Relaxed structures: P63/mcm Nb5N6(0001) on F-43m InSb(111)A

3 cells of Nb5N6(0001) on 4 of InSb(111)A, with [01-10] along [10-1]; the film is strained by +2.5% and +2.5% in the plane and −1.6% along its normal. The learned potential PET-MAD placed the film on the substrate, for up to three pairs of terminations. DFT then relaxed up to 6 Å on each side of the interface, with the rest of the substrate held and the rest of the film rigid, and the same atoms of each slab alone.

The interface (24 In, 54 N, 45 Nb and 24 Sb atoms), relaxed in r2SCAN+rVV10:
147
Lattice="9.2313 0 0 -4.6157 7.9946 0 0 0 51.84" pbc="T T F"
In 9.188 0.015 6.73
Sb -2.288 3.994 9.263
Sb 2.289 3.996 9.268
Sb 0.003 7.962 9.264
Sb 4.62 7.984 9.668
In 2.422 1.385 10.325
In 6.815 1.385 10.325
In 4.617 5.19 10.323
In -0.002 5.319 10.311
Sb 2.308 1.332 13.178
Sb 6.923 1.332 13.178
Sb 0 5.33 13.178
Sb 4.616 5.33 13.178
In 0 2.665 14.12
In 4.616 2.665 14.12
In -2.308 6.662 14.12
In 2.308 6.662 14.12
Sb 0 2.665 16.947
Sb 4.616 2.665 16.947
Sb -2.308 6.662 16.947
Sb 2.308 6.662 16.947
In 0 0 17.889
In 4.616 0 17.889
In -2.308 3.997 17.889
In 2.308 3.997 17.889
Sb 0 0 20.715
Sb 4.616 0 20.715
Sb -2.308 3.997 20.715
Sb 2.308 3.997 20.715
In 2.308 1.332 21.658
In 6.923 1.332 21.658
In 0 5.33 21.658
In 4.616 5.33 21.658
Sb 2.205 1.303 24.5
Sb 6.992 1.277 24.462
Sb 4.594 5.439 24.499
Sb -0.02 5.337 24.578
In 4.613 2.672 24.897
In -0.046 2.686 25.569
In -2.304 6.665 25.586
In 2.264 6.67 25.589
Sb 4.5 2.749 27.788
Sb -0.152 2.255 28.383
Sb -2.529 6.816 28.446
Sb 2.593 6.94 28.409
In 4.645 0.053 29.001
In 2.142 4.043 28.986
In 6.901 3.994 29.008
Nb 9.206 0.036 30.441
Nb 4.569 2.708 30.546
Nb 0.021 5.353 30.508
N 6.122 3.597 31.346
N 1.445 0.896 31.442
N 4.609 0.92 31.35
N 7.739 0.867 31.44
N 3.061 3.562 31.404
N 4.614 6.328 31.445
N 0.011 3.674 31.499
N -1.485 6.186 31.496
N 1.447 6.218 31.502
Nb 2.997 1.738 32.725
Nb 6.231 1.78 32.703
Nb -0.033 1.871 32.747
Nb 4.587 4.568 32.725
Nb -3.026 7.125 32.736
Nb 3.024 7.091 32.744
Nb -1.581 4.429 32.767
Nb 1.588 4.466 32.786
Nb -0.037 7.188 32.771
N 4.654 0.969 34.014
N 3.095 3.513 34.033
N 6.081 3.588 34.014
N 1.489 0.925 34.057
N 7.689 0.874 34.055
N 0.024 3.603 34.086
N -1.543 6.205 34.083
N 1.496 6.26 34.084
N 4.642 6.274 34.053
Nb 0.001 0.015 35.233
Nb 4.621 2.684 35.236
Nb -0.001 5.351 35.246
Nb 6.145 0.022 35.329
Nb 1.529 2.686 35.342
Nb -3.082 5.351 35.33
N 0.05 1.778 36.539
N 6.095 1.77 36.538
N 3.066 1.866 36.538
N 1.48 4.435 36.538
N 4.665 4.443 36.539
N -1.549 4.531 36.538
N -3.136 7.1 36.538
N 0.05 7.108 36.539
N 3.066 7.196 36.538
Nb 4.57 0.898 37.85
Nb -0.046 3.563 37.85
Nb 4.57 6.228 37.85
Nb 1.569 0.891 37.852
Nb 7.691 0.96 37.851
Nb 3.075 3.625 37.851
Nb 6.185 3.556 37.852
Nb 1.569 6.221 37.852
Nb -1.541 6.29 37.851
N 0.051 1.78 39.164
N 6.096 1.768 39.164
N 3.069 1.867 39.165
N 1.48 4.433 39.164
N 4.667 4.445 39.164
N -1.547 4.532 39.165
N -3.136 7.097 39.164
N 0.051 7.11 39.164
N 3.069 7.197 39.165
Nb -0.007 0.028 40.404
Nb 6.149 0.026 40.419
Nb 1.533 2.691 40.419
Nb 4.608 2.692 40.404
Nb -3.082 5.356 40.419
Nb -0.007 5.357 40.404
N 1.479 0.929 41.661
N 7.706 0.868 41.659
N 4.647 0.959 41.659
N 3.09 3.533 41.659
N 0.031 3.624 41.659
N 6.095 3.594 41.661
N -1.526 6.198 41.659
N 1.479 6.259 41.661
N 4.647 6.289 41.659
Nb 3.016 1.761 42.956
Nb 6.218 1.783 42.957
Nb -0.018 1.879 42.956
Nb -1.6 4.426 42.956
Nb 1.603 4.448 42.957
Nb 4.598 4.544 42.956
Nb -3.013 7.112 42.957
Nb 3.016 7.09 42.956
Nb -0.018 7.209 42.956
N 1.465 0.894 44.286
N 7.742 0.874 44.287
N 4.622 0.988 44.282
N 3.126 3.539 44.287
N 6.08 3.558 44.286
N 0.006 3.653 44.282
N -1.49 6.204 44.287
N 1.465 6.223 44.286
N 4.621 6.318 44.282
Nb -0.006 0.028 45.137
Nb 4.61 2.692 45.137
Nb -0.006 5.357 45.137

The strained slab of P63/mcm Nb5N6(0001) alone (54 N and 45 Nb atoms), relaxed in r2SCAN+rVV10:
99
Lattice="9.2313 0 0 -4.6157 7.9946 0 0 0 28" pbc="T T F"
Nb 9.194 0.039 6.686
Nb 4.579 2.704 6.686
Nb -0.037 5.369 6.686
N 1.428 0.908 7.574
N 7.709 0.876 7.574
N 4.593 1.002 7.574
N 3.093 3.541 7.574
N 6.043 3.572 7.574
N -0.023 3.667 7.574
N -1.522 6.206 7.574
N 1.428 6.237 7.574
N 4.593 6.331 7.574
Nb 2.982 1.76 8.895
Nb 6.199 1.798 8.893
Nb -0.059 1.9 8.898
Nb -1.634 4.425 8.895
Nb 1.584 4.463 8.893
Nb 4.557 4.565 8.898
Nb -3.032 7.128 8.893
Nb 2.982 7.09 8.895
Nb -0.059 7.229 8.898
N 1.457 0.929 10.198
N 7.679 0.872 10.205
N 4.624 0.965 10.199
N 3.063 3.537 10.205
N 0.009 3.63 10.199
N 6.072 3.594 10.198
N -1.553 6.202 10.205
N 1.457 6.259 10.198
N 4.624 6.295 10.199
Nb -0.013 0.027 11.383
Nb 4.603 2.692 11.383
Nb -0.013 5.357 11.383
Nb 6.124 0.025 11.493
Nb 1.508 2.69 11.493
Nb 6.124 5.355 11.493
N 0.025 1.787 12.688
N 6.071 1.779 12.687
N 3.042 1.875 12.686
N 1.455 4.443 12.687
N -1.574 4.54 12.686
N 4.641 4.451 12.688
N -3.16 7.108 12.687
N 0.025 7.116 12.688
N 3.042 7.204 12.686
Nb 1.545 0.9 14
Nb 4.546 0.907 13.998
Nb 7.666 0.968 14
Nb -0.07 3.572 13.998
Nb 3.051 3.633 14
Nb 6.16 3.565 14
Nb 1.545 6.23 14
Nb 4.546 6.237 13.998
Nb -1.565 6.298 14
N 0.027 1.789 15.312
N 6.071 1.776 15.312
N 3.044 1.876 15.313
N 1.456 4.441 15.312
N -1.571 4.54 15.313
N 4.642 4.454 15.312
N -3.16 7.106 15.312
N 0.027 7.118 15.312
N 3.044 7.205 15.313
Nb 6.125 0.035 16.567
Nb 9.2 0.036 16.552
Nb 1.509 2.7 16.567
Nb 4.584 2.701 16.552
Nb -0.032 5.366 16.552
Nb 6.125 5.365 16.567
N 1.455 0.938 17.809
N 7.682 0.877 17.808
N 4.623 0.968 17.807
N 3.066 3.542 17.808
N 0.007 3.632 17.807
N 6.071 3.603 17.809
N -1.55 6.207 17.808
N 1.455 6.267 17.809
N 4.623 6.297 17.807
Nb 2.992 1.769 19.105
Nb 6.194 1.791 19.106
Nb -0.042 1.887 19.104
Nb -1.624 4.434 19.105
Nb 1.579 4.456 19.106
Nb 4.573 4.552 19.104
Nb -3.037 7.121 19.106
Nb 2.992 7.099 19.105
Nb -0.042 7.217 19.104
N 1.44 0.902 20.435
N 7.718 0.882 20.436
N 4.597 0.997 20.431
N 3.102 3.547 20.436
N 6.056 3.567 20.435
N -0.018 3.662 20.431
N -1.514 6.212 20.436
N 1.44 6.232 20.435
N 4.597 6.326 20.431
Nb 9.201 0.036 21.285
Nb 4.586 2.701 21.285
Nb -0.03 5.366 21.285

The interface (24 In, 54 N, 45 Nb and 24 Sb atoms), relaxed in r2SCAN+rVV10:
147
Lattice="9.2313 0 0 -4.6157 7.9946 0 0 0 51.2" pbc="T T F"
Sb 4.703 0.044 6.763
Sb 9.156 0.042 6.767
Sb 6.927 3.902 6.764
In -0.515 5.628 8.05
In 2.316 0.722 8.055
In 6.93 1.331 8.06
In 5.147 5.63 8.057
Sb 2.31 1.347 10.81
Sb 0.013 5.321 10.811
Sb 4.603 5.32 10.812
Sb 6.924 1.331 10.874
In 0 2.665 11.769
In 4.616 2.665 11.769
In -2.308 6.662 11.769
In 2.308 6.662 11.769
Sb 0 2.665 14.595
Sb 4.616 2.665 14.595
Sb -2.308 6.662 14.595
Sb 2.308 6.662 14.595
In 0 0 15.538
In 4.616 0 15.538
In -2.308 3.997 15.538
In 2.308 3.997 15.538
Sb 0 0 18.364
Sb 4.616 0 18.364
Sb -2.308 3.997 18.364
Sb 2.308 3.997 18.364
In 2.308 1.332 19.306
In 6.923 1.332 19.306
In 0 5.33 19.306
In 4.616 5.33 19.306
Sb 2.308 1.332 22.133
Sb 6.923 1.332 22.133
Sb 0 5.33 22.133
Sb 4.616 5.33 22.133
In 0 2.686 22.89
In -2.32 6.656 23.058
In 2.319 6.652 23.067
In 4.612 2.672 23.169
Sb 0.022 2.281 25.634
Sb -2.298 6.649 25.856
Sb 2.278 6.643 25.866
In -2.125 3.945 26.622
In 2.131 3.953 26.675
Sb 4.62 2.525 26.937
In 4.605 7.73 27.103
In -0.004 7.559 27.34
Sb -0.005 3.43 28.639
Nb 4.609 3.243 29.832
Nb -0.011 0.639 29.879
Nb -0.009 6.084 29.852
N 4.626 1.607 30.829
N 3.147 4.091 30.795
N 6.051 4.125 30.787
N 0.01 4.249 30.803
N -1.49 6.824 30.817
N 1.452 6.856 30.82
N 4.621 6.909 30.826
N 7.745 1.433 30.857
N 1.448 1.466 30.858
Nb 3.02 2.346 32.127
Nb 6.216 2.386 32.127
Nb -1.59 5.001 32.098
Nb 1.597 5.036 32.101
Nb 4.587 5.131 32.106
Nb -3.017 7.706 32.127
Nb 3.021 7.667 32.132
Nb -0.033 7.806 32.147
Nb -0.031 2.451 32.157
N 1.502 1.507 33.448
N 4.646 1.536 33.44
N 3.078 4.13 33.428
N 0.028 4.202 33.419
N 6.117 4.181 33.417
N -1.529 6.775 33.428
N 1.485 6.835 33.431
N 4.648 6.854 33.435
N 7.694 1.461 33.454
Nb 0.011 0.602 34.601
Nb 4.623 3.28 34.588
Nb 0.006 5.931 34.604
Nb 6.157 0.612 34.709
Nb 1.535 3.276 34.701
Nb -3.085 5.928 34.697
N 0.054 2.363 35.909
N 6.1 2.355 35.908
N 3.071 2.451 35.907
N 1.484 5.02 35.908
N 4.67 5.028 35.909
N -1.545 5.116 35.907
N -3.132 7.685 35.908
N 0.054 7.693 35.909
N 3.071 7.781 35.907
Nb 1.573 1.476 37.221
Nb 4.574 1.483 37.22
Nb 7.695 1.545 37.221
Nb -0.041 4.148 37.22
Nb 6.189 4.141 37.221
Nb 3.079 4.21 37.221
Nb 1.573 6.806 37.221
Nb 4.574 6.813 37.22
Nb -1.536 6.875 37.221
N 0.055 2.365 38.534
N 6.1 2.353 38.534
N 3.073 2.452 38.535
N 1.484 5.018 38.534
N 4.671 5.03 38.534
N -1.543 5.117 38.535
N -3.131 7.682 38.534
N 0.055 7.695 38.534
N 3.073 7.782 38.535
Nb -0.003 0.613 39.774
Nb 6.154 0.612 39.789
Nb 1.538 3.276 39.789
Nb 4.613 3.278 39.774
Nb -3.078 5.941 39.789
Nb -0.003 5.942 39.774
N 1.483 1.514 41.031
N 4.651 1.544 41.029
N 7.71 1.453 41.029
N 3.095 4.118 41.029
N 0.036 4.209 41.029
N 6.099 4.179 41.031
N -1.521 6.783 41.029
N 1.484 6.844 41.031
N 4.651 6.874 41.029
Nb 3.02 2.346 42.326
Nb 6.223 2.368 42.327
Nb -0.014 2.464 42.326
Nb -1.595 5.011 42.326
Nb 1.607 5.033 42.327
Nb 4.602 5.129 42.326
Nb -3.008 7.698 42.327
Nb 3.02 7.676 42.326
Nb -0.014 7.794 42.326
N 1.469 1.479 43.656
N 7.746 1.459 43.657
N 4.626 1.573 43.652
N 3.131 4.124 43.657
N 6.085 4.144 43.656
N 0.01 4.238 43.652
N -1.485 6.789 43.657
N 1.469 6.808 43.656
N 4.626 6.903 43.652
Nb -0.001 0.613 44.507
Nb 4.614 3.278 44.507
Nb -0.001 5.942 44.507
